Relaxed surfaces of MgTe (Fm-3m)

Miller indices refer to the conventional cell with roughly a = 5.9 Å. A slab's termination, or an adsorbate's site, needn't be the most stable one. Unless it was free, the lattice is the bulk crystal's, which may come from another functional.

A (100) slab (5 Mg and 5 Te atoms), relaxed in r2SCAN+rVV10:
10
Lattice="4.1902 0 0 0 4.1902 0 0 0 26.1717" pbc="T T F"
Te 0 0 7.049
Mg 2.095 2.095 7.349
Mg 0 0 10.017
Te 2.095 2.095 10.165
Te 0 0 13.086
Mg 2.095 2.095 13.086
Te 2.095 2.095 16.006
Mg 0 0 16.155
Mg 2.095 2.095 18.822
Te 0 0 19.122

A (311) slab (18 Mg and 18 Te atoms), relaxed in r2SCAN+rVV10:
36
Lattice="7.2577 0 0 2.4192 8.0236 0 0 0 30.4004" pbc="T T F"
Te 7.834 4.216 6.748
Mg 1.516 2.101 8.258
Mg 2.51 5.473 8.26
Te 4.613 7.332 8.557
Mg 6.277 4.96 8.903
Te 4.012 3.172 9.051
Mg 5.002 0.816 10.206
Te 8.29 6.189 10.604
Te 7.435 2.14 10.761
Mg 3.713 7.585 11.407
Mg 2.588 3.606 11.647
Te 3.651 1.035 12.613
Te 4.801 5.153 12.583
Mg 6.05 2.59 13.474
Mg 7.26 6.518 13.473
Te 0.005 0.009 14.25
Te 8.46 4.001 14.24
Mg 2.419 1.459 15.2
Mg 3.629 5.471 15.2
Te 4.834 2.909 16.151
Te 6.055 6.94 16.161
Mg 6.046 0.327 16.926
Mg 7.256 4.423 16.927
Te 1.188 1.883 17.788
Te 2.457 5.789 17.817
Mg 4.669 7.336 18.753
Mg 3.545 3.356 18.994
Te 4.661 0.777 19.64
Te 6.226 4.752 19.797
Mg 7.094 2.102 20.194
Te 3.245 7.769 21.349
Mg 8.238 5.981 21.498
Te 2.645 3.609 21.843
Mg 3.323 0.816 22.142
Mg 4.748 5.469 22.141
Te 6.681 6.726 23.652

A (110) slab (14 Mg and 14 Te atoms), relaxed in r2SCAN+rVV10:
28
Lattice="5.9258 0 0 0 8.3804 0 0 0 28.9857" pbc="T T F"
Te 2.963 0.034 7.148
Mg 0 0.025 7.59
Te 0 6.175 9.178
Te 0 2.156 9.304
Mg 2.963 6.541 9.32
Mg 2.963 1.846 9.362
Te 2.963 4.195 11.174
Mg 0 8.312 11.21
Mg 0 4.225 11.371
Te 2.963 8.361 11.52
Te 0 2.106 13.448
Te 0 6.286 13.427
Mg 2.963 2.159 13.466
Mg 2.963 6.215 13.487
Mg 0 0.071 15.499
Mg 0 4.127 15.52
Te 2.963 4.179 15.537
Te 2.963 -0.001 15.559
Te 0 6.304 17.466
Mg 2.963 2.06 17.615
Te 0 2.09 17.812
Mg 2.963 6.354 17.776
Mg 0 4.44 19.623
Te 2.963 4.13 19.681
Mg 0 8.124 19.665
Te 2.963 0.11 19.808
Mg 2.963 6.261 21.396
Te 0 6.251 21.838

A (210) slab (12 Mg and 12 Te atoms), relaxed in r2SCAN+rVV10:
24
Lattice="5.9258 0 0 -2.9629 6.6253 0 0 0 28.8957" pbc="T T F"
Te 2.963 4.144 7.03
Mg 0 4.194 7.485
Te 2.963 0.115 8.468
Mg 2.963 6.447 8.659
Mg 2.963 2.808 9.603
Te 0 2.579 9.746
Mg 0 5.385 11.064
Te 2.963 5.273 11.247
Te 2.963 1.362 12.413
Mg 0 1.316 12.517
Te 0 3.977 13.737
Mg 2.963 3.925 13.886
Mg 2.963 0.05 15.01
Te 2.963 6.623 15.159
Mg 0 2.659 16.378
Te 2.963 2.613 16.482
Te 0 5.328 17.649
Mg 2.963 5.216 17.832
Te 0 1.396 19.15
Mg 2.963 1.168 19.292
Mg 0 4.153 20.237
Te 2.963 3.86 20.427
Mg 2.963 6.407 21.411
Te 0 6.456 21.866
